Relaxed structures from a DFT study of the threading mixed (a+c) dislocation in AlN (P63mc)

They can include metastable forms and reference structures, such as a clean host or a free molecule. Learned potentials proposed many of the starting structures, and made any amorphous part.

A clean dipole's atoms and cell (168 Al and 168 N atoms), relaxed in r2SCAN:
336
Lattice="18.7713 -18.821 2.3751 18.4856 18.821 -3.0365 0 0 4.9783" pbc="T T T"
N 24.313 11.635 -1.934
N 11.855 11.722 -1.878
Al 27.381 9.84 -1.744
N 15.024 11.644 -1.675
N 21.252 11.635 -1.706
N 18.163 11.638 -1.622
N 22.897 14.295 -1.648
N 16.751 14.329 -1.503
N 19.853 14.323 -1.522
Al 24.321 9.862 -1.374
Al 11.824 9.868 -1.337
N 18.586 17.02 -1.305
Al 13.414 7.088 -1.182
Al 22.818 7.212 -1.189
Al 22.817 12.506 -1.162
Al 14.971 9.826 -1.125
Al 18.12 9.844 -1.058
Al 21.235 9.855 -1.14
Al 13.458 12.564 -1.139
Al 16.591 7.158 -1.019
Al 19.721 7.193 -1.023
Al 16.612 12.518 -1.014
Al 19.733 12.522 -1.024
Al 15.168 4.461 -0.892
Al 21.409 4.553 -0.899
Al 15.218 15.229 -0.875
Al 18.337 15.212 -0.854
Al 21.42 15.204 -0.912
Al 18.321 4.511 -0.825
Al 23.257 1.929 -0.657
Al 36.102 0.898 -0.584
Al 20.201 1.846 -0.576
Al 33.029 0.923 -0.515
Al 14.088 1.749 -0.478
Al 17.142 1.806 -0.533
N 30.233 4.56 -0.512
Al 29.928 1.006 -0.419
N 26.801 -1.48 -0.186
Al 31.789 3.627 -0.157
N 5.415 4.484 -0.17
Al 12.875 -1.009 -0.078
Al 7.921 0.753 -0.101
N 28.837 7.232 -0.119
Al 1.91 0.892 0.046
Al 4.963 0.853 0.022
Al 24.115 -3.499 0.15
N 9.702 1.493 0.121
N 27.283 4.625 0.101
N 7.163 7.136 0.1
N 27.33 9.868 0.138
Al 28.802 3.608 0.25
N 8.676 4.316 0.161
Al 30.385 6.292 0.237
Al 3.779 3.59 0.281
N 25.813 7.246 0.346
N 29.058 -4.219 0.417
Al 6.941 3.524 0.416
N 10.302 7.076 0.422
Al 25.888 -6.122 0.548
N 24.278 9.884 0.514
Al 11.803 -3.61 0.612
N 11.855 9.871 0.579
Al 27.348 -3.262 0.692
N 11.881 4.213 0.682
N 24.444 4.547 0.735
Al 27.383 6.349 0.718
N 13.427 7.063 0.733
N 22.794 7.206 0.7
N 22.781 12.542 0.729
N 32.354 -4.423 0.777
Al 8.685 6.142 0.8
N 14.982 9.82 0.784
N 18.113 9.843 0.842
N 21.213 9.863 0.754
N 13.482 12.565 0.768
Al 29.038 -6.102 0.925
N 16.597 7.134 0.885
N 19.715 7.183 0.872
Al 25.85 8.994 0.938
N 16.604 12.529 0.89
N 19.709 12.54 0.874
Al 10.183 3.268 0.971
N 15.178 4.399 1.021
N 21.401 4.538 0.99
Al 10.266 8.923 0.998
N 15.202 15.249 1.03
N 18.307 15.238 1.049
N 21.383 15.241 0.985
Al 10.416 -6.345 1.087
N 7.445 -4.533 1.108
N 34.28 -1.782 1.084
N 31.169 -1.655 1.127
Al 26.729 -0.148 1.099
N 26.36 1.823 1.082
N 18.333 4.482 1.075
N 23.205 1.93 1.22
Al 26.012 3.689 1.237
Al 11.836 6.091 1.179
Al 24.371 6.344 1.193
Al 24.343 11.635 1.158
Al 11.846 11.702 1.183
N 36.137 0.915 1.315
N 20.209 1.819 1.32
Al 13.389 8.909 1.274
Al 22.785 8.986 1.253
Al 30.816 -3.476 1.377
N 9.307 -1.813 1.426
Al 9.648 0.164 1.411
N 33.088 0.954 1.382
N 30.124 1.223 1.428
N 14.064 1.648 1.434
N 17.155 1.775 1.366
Al 16.553 8.944 1.422
Al 19.683 8.973 1.415
Al 15.013 11.627 1.394
Al 21.263 11.634 1.38
Al 22.911 14.289 1.444
N 24.966 -0.547 1.475
Al 15.035 6.232 1.46
Al 18.189 6.29 1.535
Al 21.291 6.332 1.453
Al 18.157 11.63 1.457
Al 7.406 -6.327 1.575
Al 9.011 -3.679 1.599
N 6.155 -1.913 1.573
N 22.097 -0.855 1.607
Al 22.97 3.717 1.597
Al 16.735 14.308 1.571
Al 19.844 14.308 1.56
N 3.157 -1.809 1.68
N 16.032 -0.963 1.726
N 19.068 -0.908 1.658
Al 35.86 -0.896 1.746
Al 13.651 3.463 1.652
Al 16.817 3.583 1.746
Al 19.921 3.628 1.724
N 31.816 3.712 1.727
N 13.072 -1.231 1.774
Al 32.805 -0.858 1.787
N 7.881 0.568 1.8
Al 18.568 17.003 1.774
N 20.988 -3.594 1.949
Al 29.882 -0.517 1.947
N 1.94 0.909 1.945
N 4.987 0.874 1.914
Al 24.747 1.206 1.934
Al 5.974 -3.7 1.973
N 17.876 -3.634 1.975
N 24.174 -3.488 2.048
Al 18.737 0.904 2.039
Al 21.78 0.96 1.978
Al 34.649 1.821 2.017
N 17.898 -14.289 2.133
N 21.016 -14.294 2.113
N 14.822 -3.721 2.104
N 28.069 -0.176 2.145
Al 15.699 0.848 2.099
Al 31.653 1.927 2.133
N 28.748 3.644 2.108
N 30.356 6.307 2.121
N 19.599 -11.623 2.229
N 16.481 -6.335 2.244
N 19.59 -6.297 2.154
N 22.744 -6.239 2.214
N 3.813 3.612 2.189
N 14.823 -14.273 2.255
N 16.483 -11.622 2.314
N 22.753 -11.622 2.279
N 18.078 -8.972 2.275
N 21.215 -8.946 2.258
Al 20.644 -1.778 2.329
Al 23.722 -1.66 2.273
Al 7.693 -1.185 2.278
Al 4.722 -0.942 2.318
Al 12.798 0.51 2.275
Al 28.496 1.759 2.278
N 7 3.511 2.316
N 14.967 -8.976 2.442
N 24.384 -8.905 2.389
Al 17.597 -1.821 2.38
Al 1.668 -0.903 2.377
N 13.393 -11.627 2.539
N 13.391 -6.32 2.503
N 25.937 -6.095 2.466
N 11.749 -3.648 2.471
Al 14.603 -1.934 2.489
N 10.99 0.176 2.454
Al 19.435 -15.214 2.641
Al 19.459 -4.485 2.616
N 27.583 -3.263 2.637
Al 11.443 -1.76 2.623
Al 6.611 1.68 2.573
Al 3.514 1.795 2.606
Al 30.311 4.505 2.577
N 27.327 6.329 2.597
Al 16.352 -15.215 2.712
N 27.516 -8.903 2.653
Al 16.381 -4.538 2.707
Al 22.618 -4.407 2.657
N 8.733 6.116 2.719
Al 18.038 -12.522 2.817
Al 21.154 -12.517 2.793
Al 19.648 -9.837 2.844
N 11.901 -8.974 2.757
Al 18.054 -7.18 2.818
Al 21.178 -7.135 2.794
N 29.097 -6.119 2.845
N 25.801 8.969 2.821
Al 24.292 -12.553 2.901
Al 16.539 -9.85 2.94
Al 22.786 -9.815 2.889
Al 24.346 -7.063 2.929
N 10.409 3.265 2.915
Al 5.438 4.44 2.897
N 10.29 8.915 2.916
Al 14.958 -12.525 2.969
Al 14.963 -7.191 2.994
N 10.363 -6.327 2.966
Al 13.314 -4.513 2.95
Al 25.902 -4.227 2.968
Al 28.908 7.208 2.979
Al 25.924 -9.85 3.079
N 25.889 3.6 3.088
N 11.887 6.113 3.099
N 24.312 6.3 3.08
N 22.754 8.97 3.144
Al 13.467 -9.87 3.182
Al 27.482 -7.057 3.226
Al 8.723 4.246 3.232
Al 27.441 4.596 3.216
Al 7.147 7.109 3.161
N 13.408 8.915 3.189
Al 11.938 -7.217 3.348
N 30.837 -3.501 3.274
N 21.261 6.298 3.346
N 16.559 8.947 3.325
N 19.672 8.963 3.311
Al 27.976 -1.467 3.42
N 15.051 6.233 3.365
N 18.175 6.272 3.434
Al 25.87 7.224 3.447
N 7.346 -6.284 3.462
Al 29.115 -4.3 3.49
N 8.892 -3.593 3.45
N 13.655 3.491 3.544
N 22.929 3.633 3.484
Al 10.275 7.064 3.482
Al 10.419 -9.848 3.557
Al 10.446 -4.59 3.582
N 35.825 -0.863 3.645
N 16.791 3.559 3.649
N 19.885 3.59 3.623
N 32.769 -0.833 3.682
Al 10.872 1.47 3.723
Al 8.907 -7.212 3.816
Al 32.348 -4.475 3.841
N 29.77 -0.751 3.83
N 24.874 1.039 3.796
Al 11.93 4.296 3.753
Al 24.478 4.58 3.833
N 5.936 -3.616 3.858
N 18.701 0.864 3.937
N 21.77 0.912 3.877
N 34.587 1.854 3.911
N 15.654 0.818 3.991
N 31.527 1.909 4.006
N 7.829 -1.023 4.138
Al 7.486 -4.562 4.207
N 20.589 -1.823 4.225
N 23.624 -1.781 4.171
Al 31.198 -1.755 4.194
Al 34.266 -1.807 4.162
N 4.718 -0.898 4.218
N 12.668 0.737 4.155
N 28.351 1.964 4.173
Al 26.429 2.051 4.168
N 17.53 -1.862 4.273
N 1.636 -0.868 4.277
N 14.475 -1.924 4.361
N 19.461 -15.196 4.544
N 19.424 -4.513 4.515
Al 9.388 -2.04 4.515
N 11.306 -1.969 4.519
N 3.47 1.831 4.505
N 6.521 1.796 4.474
N 16.373 -15.191 4.609
N 16.322 -4.556 4.597
N 22.589 -4.456 4.567
Al 25.016 -0.727 4.557
N 18.044 -12.506 4.715
N 21.17 -12.502 4.696
N 19.647 -9.831 4.744
N 18.029 -7.186 4.714
N 21.171 -7.149 4.698
Al 6.214 -1.905 4.675
Al 19.03 -0.884 4.739
Al 22.071 -0.829 4.695
N 24.322 -12.549 4.807
N 16.523 -9.843 4.834
N 22.801 -9.817 4.797
N 24.359 -7.089 4.844
N 13.236 -4.571 4.84
Al 3.152 -1.829 4.762
Al 15.968 -0.929 4.806
N 14.955 -12.496 4.859
N 14.919 -7.206 4.886
N 25.853 -4.3 4.875
Al 19.214 -17.009 4.996
N 25.95 -9.864 4.994
Al 20.953 -3.566 5.021
N 13.432 -9.869 5.07
N 27.504 -7.067 5.144
Al 17.848 -3.603 5.053
Al 17.936 -14.31 5.215
Al 21.042 -14.315 5.189
N 11.869 -7.238 5.228
Al 19.578 -6.273 5.233
Al 14.789 -3.634 5.195
Al 14.885 -14.286 5.345
Al 19.613 -11.627 5.308
Al 22.753 -11.635 5.349
Al 21.209 -8.939 5.333
Al 16.479 -6.3 5.33
Al 22.717 -6.229 5.287
Al 16.516 -11.626 5.399
N 10.37 -9.86 5.439
Al 18.087 -8.957 5.358
N 10.283 -4.625 5.445
Al 14.994 -8.969 5.529
Al 24.363 -8.916 5.454
Al 13.444 -11.644 5.628
Al 13.416 -6.301 5.596
Al 27.486 -8.918 5.713
N 8.843 -7.233 5.693
Al 11.947 -8.983 5.851
N 19.169 -16.976 6.894

A clean dipole's atoms and cell (168 Al and 168 N atoms), relaxed in r2SCAN:
336
Lattice="18.7362 -18.8902 2.3347 18.4281 18.8902 -3.1145 0 0 4.9783" pbc="T T T"
N 16.527 11.699 -1.796
N 21.176 8.987 -1.709
N 19.669 11.684 -1.692
N 22.765 11.692 -1.727
N 15.082 14.482 -1.743
N 18.258 14.398 -1.597
N 21.377 14.388 -1.577
Al 27.358 7.262 -1.468
Al 13.339 9.918 -1.509
N 17.012 17.132 -1.392
N 20.109 17.094 -1.381
Al 25.806 9.907 -1.343
Al 14.958 12.635 -1.289
Al 24.304 7.24 -1.177
Al 16.476 9.869 -1.25
Al 22.729 9.902 -1.16
Al 24.328 12.587 -1.166
Al 25.968 4.602 -1.095
Al 18.088 7.164 -1.121
Al 21.222 7.204 -1.067
Al 19.619 9.879 -1.131
Al 18.115 12.578 -1.111
Al 21.239 12.581 -1.075
Al 16.726 15.312 -0.989
Al 19.832 4.499 -0.898
Al 22.932 4.537 -0.92
Al 19.855 15.28 -0.931
Al 27.876 2.048 -0.76
Al 24.826 1.873 -0.678
Al 18.604 17.997 -0.714
Al 34.481 0.959 -0.639
Al 31.429 1.218 -0.625
Al 18.671 1.774 -0.619
Al 21.749 1.822 -0.623
N 11.232 1.688 -0.467
Al 29.577 -0.448 -0.448
N 31.762 4.639 -0.38
Al 20.548 -0.905 -0.298
Al 23.626 -0.863 -0.32
Al 26.685 -0.773 -0.325
N 6.905 4.521 -0.252
Al 12.548 0.488 -0.11
Al 33.321 3.688 -0.138
N 10.098 4.446 -0.092
Al 25.567 -3.534 0.01
Al 9.639 0.805 0.03
Al 3.486 0.894 0.045
Al 6.568 0.882 0.035
N 8.641 7.208 -0.047
N 30.513 -4.268 0.107
N 10.256 9.956 0.105
Al 28.757 -3.43 0.227
Al 5.309 3.603 0.247
N 11.813 7.137 0.22
Al 27.334 -6.206 0.327
Al 16.386 -3.702 0.306
Al 8.439 3.566 0.312
N 28.855 4.672 0.256
N 13.365 4.285 0.397
Al 7.032 6.307 0.428
N 27.31 7.28 0.413
N 13.374 9.93 0.408
Al 11.628 3.459 0.535
N 25.768 9.924 0.546
Al 30.412 3.885 0.624
Al 10.172 6.245 0.606
N 14.943 7.099 0.57
N 14.985 12.65 0.622
Al 30.501 -6.123 0.671
N 11.954 -4.64 0.731
N 24.287 7.234 0.713
N 16.493 9.872 0.661
N 22.71 9.909 0.736
N 24.288 12.611 0.728
Al 15.012 -6.401 0.8
N 25.954 4.579 0.786
Al 28.883 6.421 0.826
N 18.102 7.147 0.788
N 21.224 7.193 0.832
Al 11.782 8.977 0.817
N 19.617 9.88 0.773
N 18.111 12.592 0.794
N 21.215 12.598 0.825
N 10.41 -7.248 0.873
N 16.689 4.384 0.89
N 16.703 15.333 0.918
Al 13.504 -9.031 1.028
N 32.642 -1.606 0.956
N 19.854 4.47 1.007
N 22.945 4.514 0.976
Al 13.336 6.127 0.963
Al 27.335 9.037 0.993
Al 13.35 11.765 1.008
N 19.821 15.306 0.973
Al 13.524 -3.87 1.129
N 27.928 1.974 1.12
Al 14.898 8.947 1.12
N 7.385 -7.209 1.208
N 9.026 -4.557 1.24
Al 32.301 -3.435 1.169
N 24.856 1.84 1.223
Al 25.855 6.371 1.24
N 18.568 18.031 1.186
Al 11.99 -6.398 1.289
N 34.495 1.001 1.263
N 31.458 1.337 1.258
N 15.601 1.588 1.302
N 18.688 1.737 1.285
N 21.774 1.794 1.28
Al 27.517 3.755 1.349
Al 16.534 6.232 1.326
Al 18.052 8.969 1.322
Al 24.271 9.019 1.262
Al 16.512 11.688 1.27
Al 15.058 14.44 1.318
Al 10.442 -9.004 1.441
N 29.551 -0.48 1.415
Al 22.799 6.321 1.436
Al 21.183 8.995 1.37
Al 19.659 11.677 1.382
Al 22.766 11.689 1.355
N 6.019 -4.505 1.457
N 10.914 -1.952 1.522
Al 15.198 3.411 1.497
Al 19.693 6.29 1.463
Al 18.237 14.378 1.473
Al 21.36 14.374 1.501
N 7.849 -1.82 1.637
N 14.398 -1.384 1.624
N 20.564 -0.938 1.604
N 23.644 -0.892 1.579
N 26.694 -0.813 1.565
Al 34.269 -0.829 1.638
Al 24.524 3.649 1.598
Al 8.954 -6.344 1.711
N 4.769 -1.798 1.71
N 17.467 -1.03 1.658
Al 18.34 3.557 1.651
Al 21.455 3.608 1.679
N 33.296 3.764 1.729
Al 16.995 17.102 1.683
Al 20.087 17.075 1.695
Al 10.595 -3.743 1.795
Al 31.311 -0.517 1.802
N 12.526 0.53 1.761
N 19.382 -3.659 1.949
N 22.462 -3.616 1.877
N 25.589 -3.569 1.918
N 9.648 0.84 1.924
N 3.506 0.913 1.946
N 6.588 0.904 1.934
Al 26.475 1.023 1.899
N 22.506 -14.358 2.049
Al 7.59 -3.63 2.049
Al 17.228 0.803 2
Al 20.288 0.883 1.979
Al 23.371 0.929 1.952
Al 29.622 1.49 1.956
Al 33.04 1.974 2.022
N 19.417 -14.352 2.115
N 21.089 -6.326 2.111
N 24.203 -6.293 2.093
N 28.771 -3.433 2.116
N 21.099 -11.679 2.19
N 24.218 -11.67 2.17
N 22.696 -8.993 2.18
N 25.835 -8.964 2.234
N 27.362 -6.224 2.237
N 16.361 -3.781 2.176
Al 4.524 -3.608 2.161
Al 14.288 0.512 2.153
N 5.329 3.622 2.151
N 8.463 3.595 2.22
N 16.374 -14.299 2.303
N 18.02 -11.671 2.347
N 19.597 -9.016 2.276
N 18.018 -6.374 2.289
Al 19.08 -1.848 2.33
Al 22.16 -1.797 2.277
Al 25.244 -1.738 2.276
Al 28.327 -1.589 2.272
Al 12.553 -1.385 2.32
Al 9.453 -0.994 2.29
N 7.049 6.323 2.334
Al 19.139 -17.991 2.413
Al 16.01 -1.999 2.43
Al 3.262 -0.902 2.386
Al 6.353 -0.915 2.351
N 11.649 3.472 2.433
N 30.286 3.668 2.395
N 16.518 -9.025 2.529
Al 24.06 -4.47 2.549
N 10.2 6.26 2.516
Al 20.95 -15.289 2.603
N 30.557 -6.124 2.594
Al 20.959 -4.514 2.57
Al 11.271 1.628 2.616
Al 2 1.807 2.621
Al 5.085 1.804 2.599
Al 8.178 1.764 2.614
Al 17.891 -15.277 2.716
Al 22.651 -12.583 2.725
N 14.956 -11.65 2.658
Al 22.664 -7.188 2.716
N 14.968 -6.385 2.678
Al 17.927 -4.576 2.738
Al 27.236 -4.373 2.672
Al 31.846 4.56 2.729
N 28.829 6.368 2.705
N 11.81 8.971 2.734
Al 19.567 -12.591 2.813
Al 21.159 -9.898 2.808
Al 24.263 -9.871 2.779
Al 19.587 -7.228 2.822
Al 25.793 -7.14 2.768
Al 6.921 4.499 2.819
Al 27.394 -9.863 2.897
N 13.457 -9.008 2.909
N 13.388 -3.705 2.9
N 13.386 6.133 2.886
N 27.296 9.012 2.878
N 13.368 11.774 2.926
Al 16.516 -12.564 3.044
Al 18.087 -9.908 2.985
Al 28.946 -7.088 2.992
Al 10.099 4.411 2.97
Al 8.631 7.195 3.018
N 14.921 8.944 3.037
N 11.918 -11.606 3.091
Al 16.54 -7.256 3.103
N 32.282 -3.446 3.061
N 25.807 6.333 3.128
N 11.931 -6.36 3.169
Al 14.933 -4.603 3.21
Al 30.56 -4.295 3.193
N 27.419 3.671 3.215
N 16.553 6.218 3.235
N 18.062 8.966 3.23
N 24.248 9.004 3.154
Al 10.228 9.947 3.166
Al 15.027 -9.9 3.306
N 10.395 -8.979 3.325
N 22.767 6.296 3.332
Al 11.781 7.118 3.28
Al 13.482 -12.511 3.449
N 15.144 3.433 3.377
Al 28.973 4.631 3.373
N 19.681 6.271 3.365
Al 13.502 -7.261 3.528
N 34.242 -0.794 3.534
N 24.458 3.604 3.49
Al 13.406 4.297 3.483
N 8.901 -6.311 3.598
N 18.302 3.534 3.556
N 21.407 3.574 3.58
Al 14.917 7.106 3.631
Al 11.97 -9.865 3.716
N 10.496 -3.669 3.66
N 31.293 -0.548 3.678
Al 12.064 -4.616 3.848
N 26.418 0.97 3.802
N 7.525 -3.589 3.941
N 17.193 0.768 3.892
N 20.243 0.843 3.877
N 23.317 0.884 3.852
N 29.565 1.386 3.858
N 33.021 2.028 3.901
Al 10.459 -7.233 3.971
Al 32.643 -1.671 4.026
N 14.268 0.527 4.023
Al 16.656 4.434 3.951
N 4.477 -3.576 4.06
N 19.038 -1.89 4.228
N 22.116 -1.84 4.176
N 25.203 -1.785 4.176
N 28.276 -1.651 4.164
N 12.509 -1.326 4.209
N 9.405 -0.948 4.193
N 19.156 -17.966 4.314
Al 7.405 -7.208 4.3
Al 9.04 -4.578 4.338
N 15.998 -2.048 4.31
N 3.218 -0.868 4.287
N 6.304 -0.875 4.253
Al 15.603 1.655 4.373
N 20.963 -15.271 4.503
Al 6.01 -4.518 4.543
N 20.921 -4.547 4.467
N 24.038 -4.499 4.453
N 1.959 1.84 4.521
N 5.047 1.837 4.501
N 8.145 1.804 4.516
N 17.892 -15.251 4.609
N 22.659 -12.57 4.625
N 22.649 -7.201 4.617
N 17.867 -4.616 4.623
N 27.233 -4.412 4.588
Al 10.865 -2.029 4.617
N 19.561 -12.577 4.707
N 21.148 -9.895 4.705
N 24.268 -9.869 4.684
N 19.552 -7.242 4.714
N 25.798 -7.153 4.677
Al 7.823 -1.848 4.715
Al 14.376 -1.246 4.707
Al 17.458 -0.979 4.73
N 27.414 -9.863 4.808
Al 4.746 -1.816 4.787
N 16.495 -12.544 4.928
N 18.06 -9.906 4.874
N 28.975 -7.1 4.91
Al 17.663 -17.061 5.027
N 16.484 -7.278 4.987
Al 19.377 -3.627 5.032
Al 22.446 -3.589 4.953
Al 22.535 -14.38 5.127
N 14.845 -4.673 5.075
Al 19.459 -14.38 5.2
Al 24.227 -11.677 5.245
N 14.983 -9.912 5.19
Al 21.09 -6.305 5.193
Al 24.191 -6.27 5.169
N 13.431 -12.541 5.328
Al 21.124 -11.688 5.271
Al 22.701 -8.985 5.258
Al 25.824 -8.959 5.304
Al 16.435 -14.334 5.397
Al 18.062 -11.683 5.436
Al 19.618 -9.008 5.362
N 13.442 -7.288 5.408
Al 18.035 -6.35 5.381
N 11.92 -9.889 5.597
Al 16.557 -9.03 5.621
Al 15.012 -11.676 5.752
Al 11.976 -11.637 6.19
N 17.622 -17.022 6.924
